Relaxed structures: amorphous SiO2/HfO2 with an oxide layer of 75% Ag and 25% Ba

Each slab has the added oxide between SiO2 below and HfO2 above. Learned potentials melted, quenched and relaxed it. DFT then relaxed only its middle, for up to 12 steps.

A slab (Ag6Ba2Hf24O101Si24), relaxed in r2SCAN:
157
Lattice="10.5 0 0 0 10.5 0 0 0 29" pbc="T T F"
O 3.106 8.949 5.342
O 0.48 10.253 5.372
O 5.95 8.423 5.494
O 4.925 0.256 5.823
O 8.492 9.428 5.93
Si 4.584 9.181 6.02
O 8.967 1.576 6.072
Si 1.683 9.349 6.066
Si 9.61 0.079 6.25
O 7.892 6.78 6.169
Si 7.364 8.308 6.338
O 0.907 7.991 6.459
O 6.48 2.259 6.586
O 8.209 4.13 6.762
O 10.202 5.732 6.881
Si 5.309 1.259 7.027
Si 8.014 2.541 6.994
Si 8.597 5.654 7.112
O 3.987 2.076 7.396
O 2.145 10.183 7.377
Si 0.682 6.831 7.537
O 4.511 8.769 7.614
O 10.131 0.107 7.807
O 2.105 6.207 7.909
O 7.072 8.589 7.921
O 5.833 0.377 8.29
Si 1.116 0.447 8.371
O 1.533 2.036 8.356
O 8.243 2.182 8.566
Si 3.064 2.583 8.594
Si 5.747 9.278 8.56
O 3.358 4.165 8.661
O 8.265 6.064 8.662
O 0.012 7.313 8.942
Si 2.675 5.5 9.229
O 1.125 9.973 9.688
O 3.792 1.808 9.853
O 1.247 4.878 10.073
Si 0.517 8.471 10.088
O 5.566 9.131 10.121
Si 8.17 2.184 10.152
O 3.883 6.036 10.237
Si 7.871 6.074 10.209
O 6.55 5.115 10.332
O 8.754 0.748 10.558
O 6.577 2.225 10.648
O 9.352 3.269 10.585
O 7.357 7.448 10.824
Si 10.371 4.527 10.941
Si 4.941 2.212 10.951
O 9.254 5.723 11.021
O 1.604 7.691 10.966
O 9.724 8.847 11.03
Si 5.114 5.249 11.104
O 4.505 3.744 11.218
Si 6.359 8.566 11.422
Si 8.9 10.097 11.652
O 7.415 9.623 12.109
Ag 3.004 8.769 12.216
O 4.522 1.383 12.26
O 0.445 4.319 12.479
O 5.287 8.227 12.504
O 5.264 5.638 12.647
O 9.653 0.196 12.935
Ag 0.547 7.306 12.932
Ba 3.049 4.452 13.483
O 9.311 2.78 13.749
Si 3.993 1.119 13.803
Si 10.216 4.108 13.98
O 3.717 10.05 13.954
Ag 6.556 4.765 14.12
Si 9.399 1.185 14.213
O 2.739 2.01 14.308
O 9.674 5.617 14.355
Ag 1.564 9.462 14.6
O 5.233 1.637 14.69
O 1.967 6.6 14.738
Ba 5.943 8.894 14.735
O 7.985 0.796 14.885
O 0.2 0.959 15.103
O 0.804 3.872 15.173
O 7.507 3.739 15.729
O 4.082 5.507 15.777
Si 3.063 6.789 15.937
Hf 6.69 1.858 15.999
Hf 0.193 6.339 16.012
Hf 1.582 2.049 16.153
O 0.231 8.248 16.152
O 3.817 8.159 16.195
O 2.367 0.228 16.872
O 5.917 0.063 16.966
O 2.089 6.253 17.224
O 2.789 3.269 17.299
O 9.227 5.719 17.307
O 5.617 3.157 17.466
Hf 4.254 4.588 17.559
O 6.122 5.64 17.62
O 0.338 1.669 17.659
O 7.85 1.984 17.668
Hf 7.718 4.129 17.733
O 9.132 10.061 17.653
Hf 0.633 9.759 17.883
Hf 3.997 9.857 17.86
Hf 7.322 9.713 18.285
O 5.463 8.522 18.46
O 2.492 8.735 18.599
O 0.215 7.882 18.828
Hf 9.356 1.605 19.045
O 9.203 3.564 18.977
O 7.829 7.866 18.985
Hf 9.369 6.457 19.235
Hf 6.041 6.804 19.21
Hf 2.058 6.921 19.237
Ag 5.489 2.186 19.346
Ag 2.457 2.254 19.272
O 3.997 5.795 19.323
O 4.109 0.237 19.576
O 0.409 0.159 19.671
O 7.562 5.422 19.696
O 0.647 5.553 19.728
O 7.639 0.382 19.755
O 2.323 1.517 21.337
O 5.824 1.517 21.341
O 9.324 1.518 21.341
O 2.325 6.769 21.346
O 5.824 6.765 21.344
O 9.328 6.769 21.343
O 2.328 4.242 21.536
O 5.826 4.238 21.537
O 9.327 4.242 21.541
O 2.327 9.49 21.539
O 5.827 9.488 21.535
O 9.326 9.49 21.537
Hf 0.576 0.105 21.822
Hf 4.078 0.103 21.821
Hf 7.578 0.105 21.824
Hf 0.577 5.357 21.828
Hf 4.077 5.356 21.826
Hf 7.577 5.354 21.826
Hf 2.327 2.767 22.923
Hf 5.826 2.766 22.927
Hf 9.326 2.767 22.927
Hf 2.325 8.019 22.931
Hf 5.826 8.018 22.927
Hf 9.326 8.018 22.928
O 0.576 1.472 23.294
O 4.076 1.471 23.292
O 7.577 1.471 23.298
O 0.575 6.723 23.302
O 4.078 6.722 23.299
O 7.577 6.722 23.297
O 0.579 3.912 23.351
O 4.076 3.913 23.351
O 7.575 3.912 23.353
O 0.576 9.166 23.351
O 4.077 9.164 23.352
O 7.575 9.163 23.352

A slab (Ag6Ba2Hf24O101Si24), relaxed in r2SCAN:
157
Lattice="10.5 0 0 0 10.5 0 0 0 29" pbc="T T F"
O 5.563 3.87 5.388
O 8.309 4.967 5.402
O 2.836 3.386 5.622
O 0.028 6.51 5.661
O 0.514 9.245 5.777
O 0.252 3.848 5.885
O 1.137 1.319 6.08
Si 7.028 4.199 6.09
Si 9.777 5.136 6.124
O 6.629 0.207 6.282
O 9.182 0.542 6.301
O 7.637 2.713 6.298
Si 4.324 3.213 6.264
O 4.456 1.588 6.393
Si 1.472 2.885 6.358
O 4.326 9.26 6.441
Si 0.607 7.782 6.492
Si 0.201 0.11 6.612
Si 5.103 0.162 6.834
Si 7.81 1.194 6.798
O 2.194 7.564 6.81
O 6.644 5.121 7.385
Si 3.623 8.075 7.38
O 4.559 6.758 7.594
O 4.365 4.037 7.686
O 9.522 5.233 7.711
O 10.154 7.907 7.815
O 1.792 2.909 7.95
Si 5.218 5.362 8.153
O 0.399 10.289 8.234
O 5.194 0.178 8.442
O 7.838 1.337 8.399
O 3.38 8.829 8.806
Si 10.381 8.952 9.047
Si 9.364 4.799 9.238
Si 2.166 2.409 9.44
O 9.191 3.208 9.396
O 3.154 1.101 9.543
Si 4.032 10.206 9.458
Si 7.958 2.224 9.728
O 5.448 5.46 9.727
O 0.28 5.197 9.846
O 8.976 9.154 9.823
O 8.103 5.457 10.05
O 6.718 3.216 10.171
O 2.561 3.851 10.221
O 0.949 8.479 10.184
O 0.865 1.894 10.278
Si 6.689 4.808 10.542
Si 1.396 4.816 10.936
O 4.709 9.732 10.85
O 8.178 1.258 10.986
O 7.025 8.333 11.312
Si 8.607 8.649 11.328
O 1.703 6.278 11.547
Si 0.841 7.692 11.639
O 9.663 7.463 11.751
Si 0.935 2.189 11.867
Si 5.545 8.762 11.877
O 4.823 7.318 12.047
O 0.792 3.827 12.094
O 6.352 5.117 12.104
Si 8.705 0.905 12.479
O 8.841 9.783 12.473
O 10.178 1.559 12.641
O 2.279 1.662 12.564
Si 5.288 6.049 12.932
O 1.28 8.449 12.965
Ag 3.483 3.298 13.058
Ag 5.409 1.334 13.24
O 5.544 9.518 13.275
O 3.962 5.272 13.451
Ag 3.054 9.623 13.513
O 7.734 1.456 13.615
O 5.799 6.516 14.438
O 3.655 0.812 14.979
Ba 1.198 1.739 15.035
Ag 6.628 8.83 15.041
O 9.738 0.172 15.083
Ba 10.321 8.347 15.203
Hf 3.837 6.12 15.48
Hf 8.252 1.221 15.678
O 6.155 1.395 15.736
Ag 7.464 6.083 15.669
O 2.892 4.487 15.889
O 9.279 2.87 15.994
O 2.908 7.836 15.966
Si 4.654 1.119 16.166
O 8.063 8.912 16.618
O 4.171 2.368 17.135
Ag 6.118 3.842 17.103
O 8.918 5.743 17.051
O 4.819 5.905 17.188
O 1.304 10.27 17.32
O 4.527 10.399 17.32
O 1.145 2.635 17.435
Hf 9.926 3.889 17.639
Hf 2.871 9.18 17.567
O 8.128 0.801 17.688
O 1.09 5.242 17.719
Hf 2.726 3.843 17.831
O 8.015 3.814 18.401
Hf 8.092 9.28 18.52
O 2.686 7.583 18.783
O 6.689 7.584 18.796
Hf 8.07 5.987 18.91
O 9.592 7.629 18.868
Hf 0.983 1.089 18.97
Hf 4.514 1.196 19.085
Hf 4.817 6.491 19.099
Hf 0.826 6.627 19.121
O 9.942 2.427 19.193
Hf 7.901 1.931 19.281
O 2.792 2.272 19.271
O 5.984 2.455 19.256
O 3.183 5.059 19.422
O 2.902 10.217 19.457
O 6.507 10.309 19.511
O 9.821 10.263 19.5
O 9.895 5.14 19.567
O 6.229 5.191 19.558
O 1.104 0.99 21.142
O 4.609 0.988 21.142
O 8.108 0.992 21.143
O 1.113 6.24 21.156
O 4.612 6.239 21.156
O 8.115 6.245 21.162
O 1.109 3.713 21.347
O 4.612 3.713 21.344
O 1.113 8.96 21.339
O 4.611 8.958 21.34
O 8.112 8.963 21.348
O 8.111 3.717 21.351
Hf 2.861 4.828 21.636
Hf 6.361 4.831 21.641
Hf 9.862 4.831 21.643
Hf 2.862 10.077 21.622
Hf 6.36 10.076 21.626
Hf 9.863 10.079 21.624
Hf 1.108 2.238 22.73
Hf 4.609 2.238 22.729
Hf 8.108 2.238 22.732
Hf 1.114 7.494 22.738
Hf 4.612 7.492 22.738
Hf 8.114 7.495 22.744
O 2.859 0.945 23.094
O 6.358 0.944 23.099
O 9.856 0.944 23.099
O 2.864 6.197 23.111
O 6.362 6.197 23.116
O 9.869 6.198 23.119
O 2.859 3.386 23.16
O 6.358 3.386 23.163
O 9.859 3.385 23.165
O 2.863 8.642 23.158
O 6.36 8.64 23.16
O 9.866 8.641 23.158

A slab (Ag6Ba2Hf24O101Si24), relaxed in r2SCAN:
157
Lattice="10.5 0 0 0 10.5 0 0 0 29" pbc="T T F"
O 8.124 0.929 5.296
O 7.974 6.078 5.44
O 9.106 3.44 5.496
O 7.489 8.835 5.513
O 5.513 0.102 5.609
O 0.269 1.223 5.568
Si 9.298 1.867 5.934
Si 7.098 10.354 5.957
O 2.879 0.58 6.108
O 4.642 2.486 6.2
Si 8.251 4.642 6.218
O 5.643 7.14 6.233
Si 7.268 7.373 6.193
O 6.774 4.021 6.418
O 1.047 9.253 6.372
Si 1.318 0.357 6.488
Si 4.408 0.924 6.492
O 4.247 4.987 6.455
O 2.831 7.26 6.552
Si 5.257 3.793 6.887
Si 4.265 6.544 6.875
Si 1.547 7.996 7.279
O 7.22 0.104 7.569
O 9.171 1.807 7.554
O 9.016 5.047 7.607
O 0.276 7.023 7.561
O 8.074 7.434 7.627
O 1.049 0.831 8.025
O 4.71 0.629 8.082
Si 9.333 6.546 8.181
O 5.75 8.758 8.386
O 5.366 3.629 8.499
O 4.401 6.579 8.497
Si 6.03 10.327 8.623
Si 10.263 1.562 8.706
O 2.059 8.61 8.686
O 0.182 3.076 9.109
O 2.837 3.448 9.059
Si 5.076 7.713 9.41
Si 4.29 3.614 9.807
Ag 7.271 3.921 9.784
O 9.38 6.487 9.808
O 10.018 0.677 10.045
Si 1.535 3.195 9.973
O 6.477 0.083 10.134
Si 2.368 8.451 10.235
O 6.271 7.068 10.266
O 3.992 8.466 10.377
O 4.626 2.253 10.607
O 1.762 1.789 10.721
O 1.859 7.032 10.75
O 4.365 4.833 10.861
O 1.349 4.4 10.984
O 1.602 9.658 11.011
Si 0.754 0.594 11.177
O 8.643 4.393 11.358
Si 9.168 5.911 11.355
Si 1.558 5.795 11.741
Si 6.772 10.354 11.732
Si 6.511 7.285 11.848
O 8.064 6.87 12.142
O 8.277 0.011 12.153
Si 4.636 1.979 12.222
Ag 8.924 2.269 12.166
O 6.242 8.854 12.199
O 0.033 6.106 12.263
O 5.927 1.014 12.501
O 5.553 6.265 12.647
O 0.308 0.81 12.678
Si 4.385 5.05 12.685
O 2.795 5.594 12.751
O 3.47 1.245 12.935
O 4.85 3.461 12.878
Ag 2.304 9.571 13.126
Ag 9.003 9.556 13.877
Ag 1.624 2.245 14.034
O 4.479 5.14 14.511
Ba 4.862 0.274 15.136
Ba 7.098 5.966 15.051
O 2.405 9.921 15.158
O 10.028 1.669 15.617
O 3.16 2.955 15.598
Si 4.433 3.965 15.63
O 6.098 8.127 15.625
O 9.878 8.842 15.643
O 5.921 3.305 15.756
Hf 0.659 10.441 15.809
O 4.249 4.511 17.233
Ag 2.975 8.183 17.189
O 1.363 1.322 17.272
Hf 9.787 2.606 17.343
O 8.234 4.19 17.337
O 7.893 1.692 17.416
O 4.692 9.683 17.447
O 0.955 3.956 17.494
O 7.94 6.966 17.516
Hf 6.281 8.402 17.528
O 0.869 9.347 17.544
O 7.982 9.587 17.505
O 4.592 1.842 17.579
Hf 2.74 2.776 17.728
Hf 9.56 8.333 17.658
Hf 6.376 2.897 17.775
O 2.6 6.483 18.596
O 10.086 6.6 18.641
O 5.6 6.887 18.61
Hf 8.208 5.438 18.89
O 9.883 1.375 18.951
Hf 1.034 5.283 19.029
Hf 4.318 5.553 19.021
Hf 1.192 0.158 19.076
Hf 4.548 0.328 19.08
Hf 7.995 0.371 19.067
O 2.774 1.466 19.305
O 6.328 4.335 19.296
O 6.305 1.535 19.359
O 2.78 4.054 19.472
O 9.73 4.196 19.521
O 9.691 9.353 19.483
O 2.816 9.464 19.544
O 6.316 9.483 19.511
O 1.026 0.069 21.144
O 4.526 0.076 21.141
O 8.026 0.076 21.143
O 1.03 5.319 21.148
O 4.527 5.328 21.146
O 8.026 5.329 21.148
O 1.028 2.793 21.339
O 4.527 2.801 21.342
O 8.03 2.803 21.336
O 1.027 8.043 21.329
O 4.528 8.05 21.343
O 8.026 8.05 21.341
Hf 2.777 3.915 21.631
Hf 6.278 3.919 21.627
Hf 9.781 3.917 21.63
Hf 2.776 9.164 21.622
Hf 6.276 9.167 21.628
Hf 9.778 9.166 21.624
Hf 1.026 1.326 22.729
Hf 4.526 1.328 22.727
Hf 8.027 1.333 22.725
Hf 1.027 6.581 22.728
Hf 4.526 6.579 22.732
Hf 8.027 6.582 22.733
O 2.776 0.034 23.095
O 6.274 0.038 23.098
O 9.776 0.036 23.096
O 2.78 5.286 23.102
O 6.275 5.288 23.1
O 9.777 5.288 23.101
O 2.775 2.475 23.159
O 6.279 2.479 23.151
O 9.777 2.478 23.156
O 2.772 7.728 23.154
O 6.277 7.73 23.16
O 9.781 7.73 23.152

A slab (Ag6Ba2Hf24O101Si24), relaxed in r2SCAN:
157
Lattice="10.5 0 0 0 10.5 0 0 0 29" pbc="T T F"
O 7.371 4.934 5.387
O 4.651 5.591 5.359
O 1.428 1.684 5.634
O 9.384 2.866 5.629
O 2.756 3.813 5.595
O 6.246 7.569 5.574
O 9.777 0.232 5.898
Si 6.162 5.963 5.876
O 4.251 1.66 6.061
Si 10.389 1.69 6.202
O 6.855 2.518 6.239
Si 8.045 3.649 6.215
Si 3.29 5.213 6.178
O 2.093 6.323 6.19
O 6.211 10.37 6.2
Si 2.782 2.344 6.283
O 8.3 8.687 6.347
O 0.492 8.458 6.537
Si 6.706 8.83 6.519
Si 5.757 1.38 6.674
Si 9.676 9.382 6.782
Si 1.117 7.121 7.228
O 6.214 5.723 7.481
O 8.59 4.231 7.655
O 3.717 4.89 7.708
O 10.267 6.33 7.714
O 10.495 1.789 7.834
O 2.528 2.356 7.902
O 6.161 8.542 8.016
O 5.701 1.542 8.287
O 9.468 9.701 8.353
O 0.676 4.146 8.519
Si 9.78 4.975 8.48
Si 5.046 5.304 8.513
O 2.06 7.514 8.5
Si 1.121 2.605 8.676
O 5.709 4.069 9.308
O 4.915 6.611 9.465
Si 5.955 7.874 9.464
Si 5.503 2.497 9.564
Si 9.524 10.268 9.928
O 3.984 2.397 9.992
O 9.235 5.093 9.956
O 7.416 7.354 9.952
Si 1.534 7.285 10.067
O 1.451 2.278 10.241
O 10.399 7.541 10.187
O 8.763 1.225 10.277
O 5.138 8.999 10.375
O 0.539 10.332 10.358
O 1.776 5.827 10.673
O 6.365 2.038 10.85
Si 8.846 7.604 10.753
O 2.474 8.374 10.867
Si 2.86 1.875 10.959
O 8.699 9.222 10.955
Si 3.76 9.246 11.209
O 3.325 0.333 11.319
Si 7.892 1.98 11.449
Si 9.205 4.902 11.554
O 8.271 3.568 11.778
O 8.756 6.45 11.951
O 2.94 2.838 12.292
Ag 0.696 0.241 12.35
O 0.032 4.512 12.37
Hf 2.06 4.776 12.441
O 3.4 6.255 12.694
O 4.218 8.867 12.776
O 7.859 1.233 12.879
Ag 6.209 10.346 13.05
Ag 4.879 2.837 13.358
Si 3.477 7.566 13.587
Ag 3.467 0.515 14.123
O 2.06 8.174 14.092
O 1.19 0.711 14.333
O 1.819 4.599 14.371
Ba 10.072 2.879 14.627
O 4.419 7.203 14.832
O 6.021 3.394 15.019
Hf 0.973 9.425 15.198
O 9.763 8.559 15.401
Ag 6.427 1.111 15.551
O 7.549 6.501 15.64
Ag 0.657 6.083 15.713
Hf 6.876 4.735 16.192
Ba 3.455 3.864 16.448
Si 4.264 7.271 16.441
O 7.092 9.7 16.55
Hf 8.278 8.063 16.64
O 8.661 4.056 16.651
O 4.558 8.798 16.843
O 1.994 9.577 16.789
O 0.886 3.684 16.884
O 5.303 6.073 16.931
O 2.848 6.567 16.944
O 10.282 1.204 17.059
O 5.619 1.137 17.735
Si 0.88 2.284 17.688
O 9.533 6.502 17.657
O 2.348 1.615 17.822
O 6.054 3.998 18.016
Hf 5.822 9.501 18.249
O 9.338 9.124 18.275
O 6.945 7.76 18.39
Hf 9.447 4.345 18.48
Hf 2.366 10.169 18.611
O 8.214 2.534 18.806
Hf 9.355 0.742 18.868
Hf 5.896 6.079 18.97
Hf 2.688 6.549 19.016
O 1.433 8.152 19.043
Hf 6.324 2.238 19.102
O 0.13 2.689 19.074
O 4.388 7.576 19.074
Hf 10.05 7.54 19.233
O 7.439 0.131 19.448
O 0.641 5.527 19.416
O 4.198 10.254 19.427
O 0.659 0.079 19.535
O 4.086 5.084 19.48
O 7.829 5.252 19.477
O 2.45 1.289 21.112
O 5.945 1.288 21.106
O 9.454 1.291 21.104
O 2.45 6.538 21.108
O 5.948 6.538 21.108
O 9.451 6.541 21.106
O 2.449 4.016 21.302
O 5.946 4.017 21.297
O 9.447 4.019 21.299
O 2.451 9.264 21.3
O 5.947 9.267 21.304
O 9.45 9.271 21.3
Hf 0.697 5.135 21.592
Hf 4.197 5.136 21.593
Hf 7.697 5.136 21.591
Hf 0.701 10.387 21.593
Hf 4.198 10.385 21.597
Hf 7.698 10.384 21.591
Hf 9.448 2.549 22.686
Hf 2.448 2.551 22.694
Hf 5.946 2.55 22.687
Hf 2.448 7.8 22.691
Hf 5.948 7.799 22.692
Hf 9.449 7.802 22.688
O 0.698 1.261 23.063
O 4.199 1.262 23.066
O 7.699 1.26 23.057
O 0.696 3.702 23.117
O 4.198 3.703 23.119
O 7.695 3.7 23.113
O 0.699 6.512 23.06
O 4.198 6.511 23.063
O 7.7 6.511 23.06
O 0.699 8.954 23.118
O 4.197 8.952 23.124
O 7.699 8.952 23.117

A slab (Ag6Ba2Hf24O101Si24), relaxed in r2SCAN:
157
Lattice="10.5 0 0 0 10.5 0 0 0 29" pbc="T T F"
O 0.847 8.879 5.154
O 0.932 1.259 5.37
O 0.265 6.257 5.481
O 2.784 7.264 5.496
Si 1.23 7.497 5.924
Si 0.783 10.255 6.005
O 1.045 3.868 6.075
O 8.918 4.305 6.143
O 5.348 8.243 6.106
O 4.71 5.647 6.234
Si 10.377 4.962 6.388
Si 4.135 7.156 6.353
Si 1.398 2.364 6.499
O 9.794 10.191 6.601
O 8.168 1.87 6.724
O 2.973 2.084 6.8
O 4.761 0.127 6.89
O 6.418 3.913 6.921
O 2.071 10.156 7.023
Si 7.937 3.423 7.098
O 7.31 9.97 7.106
Si 5.804 9.42 7.174
Si 8.584 0.428 7.348
Si 3.33 0.616 7.43
Si 5.347 4.935 7.55
O 1.03 7.616 7.554
O 0.608 2.029 7.88
O 10.328 5.417 7.95
O 3.703 7.353 7.912
O 4.253 4.157 8.459
O 5.888 6.121 8.572
O 8.192 3.64 8.671
Si 0.256 6.779 8.719
O 5.713 8.797 8.678
O 9.165 0.664 8.87
O 3.46 0.611 9.037
Si 4.938 7.411 8.968
Si 10.374 1.747 9.314
O 9.574 7.474 9.581
O 1.399 6.365 9.829
O 6.148 3.179 9.989
Si 4.605 3.627 9.971
O 1.141 1.259 10.267
O 9.607 2.756 10.327
Si 7.862 3.382 10.254
Si 2.801 1.123 10.414
O 4.442 7.533 10.486
O 3.56 2.543 10.587
O 4.264 4.914 10.875
O 7.953 4.787 11.095
Si 9.316 7.574 11.224
Si 1.344 5.951 11.408
Ag 8.569 0.3 11.501
O 7.662 2.2 11.581
Si 4.233 6.319 11.57
O 7.798 7.169 11.611
O 3.054 0.127 11.653
O 9.634 9.081 11.737
O 1.347 4.435 11.797
O 0.003 6.71 11.977
Ag 1.234 9.507 11.966
O 2.726 6.627 12.149
Si 7.109 5.697 12.245
O 5.572 6.496 12.468
O 6.213 4.171 12.741
Ba 5.225 9.443 12.674
Ba 0.277 2.769 12.933
Si 6.992 2.799 12.945
O 6.206 1.53 13.585
O 7.874 5.81 13.706
O 8.23 3.196 13.975
Ag 1.945 7.329 14.438
O 4.183 8.069 14.507
Si 7.964 4.621 14.799
Ag 5.253 6.248 15.132
Si 5.705 1.444 15.171
O 4.261 2.149 15.21
O 5.544 10.34 15.435
O 9.378 4.802 15.574
O 6.717 4.665 15.828
O 2.541 10.443 15.764
O 0.492 6.896 16.055
O 6.795 2.067 16.182
Hf 3.966 9.07 16.214
O 1.681 2.99 16.402
Si 9.658 6.131 16.478
Hf 3.064 1.633 16.716
O 8.29 6.945 16.774
O 2.872 7.631 16.941
Ag 0.558 0.115 17.064
Ag 7.056 10.345 17.256
Hf 6.415 3.495 17.655
O 5.446 8.387 17.729
O 4.706 2.407 17.795
O 10.083 1.995 17.933
O 10.29 5.45 17.91
O 5.221 5.358 17.981
Hf 1.448 7.029 18.129
O 0.303 8.67 18.137
Hf 0.986 3.45 18.206
Hf 6.748 6.8 18.151
O 3.64 10.37 18.172
O 7.648 4.963 18.603
O 2.269 5.059 18.698
O 2.349 2.161 18.895
O 7.332 2.4 19.015
O 8.253 10.282 19.012
Hf 4.344 8.874 19.435
O 8.119 7.324 19.521
O 2.924 7.431 19.542
Hf 9.048 1.599 19.555
Hf 4.178 1.772 19.614
Hf 4.017 5.511 19.591
Hf 9.535 8.906 19.629
Hf 9.208 5.504 19.715
O 10.238 3.663 20.009
O 5.419 7.076 20.03
O 4.891 3.646 20.107
O 0.107 6.99 20.108
O 5.206 0.1 20.178
O 10.477 0.128 20.203
O 4.039 1.869 21.758
O 9.286 1.867 21.754
O 4.034 5.361 21.76
O 9.283 5.361 21.761
O 4.037 8.86 21.761
O 9.286 8.858 21.759
O 6.563 1.862 21.95
O 1.312 1.863 21.954
O 1.309 5.362 21.963
O 6.561 5.361 21.957
O 1.311 8.86 21.957
O 6.561 8.861 21.954
Hf 0.2 0.112 22.241
Hf 5.449 0.112 22.243
Hf 0.196 3.612 22.247
Hf 5.446 3.611 22.242
Hf 0.197 7.111 22.25
Hf 5.446 7.109 22.244
Hf 2.784 1.862 23.342
Hf 8.034 1.862 23.338
Hf 2.783 5.36 23.346
Hf 8.032 5.36 23.345
Hf 2.783 8.86 23.345
Hf 8.032 8.86 23.342
O 4.077 0.114 23.713
O 9.325 0.114 23.708
O 4.075 3.611 23.716
O 9.325 3.61 23.718
O 4.074 7.111 23.715
O 9.324 7.111 23.72
O 1.637 0.113 23.768
O 6.886 0.113 23.767
O 1.634 3.61 23.773
O 6.884 3.61 23.767
O 1.634 7.114 23.777
O 6.884 7.112 23.77
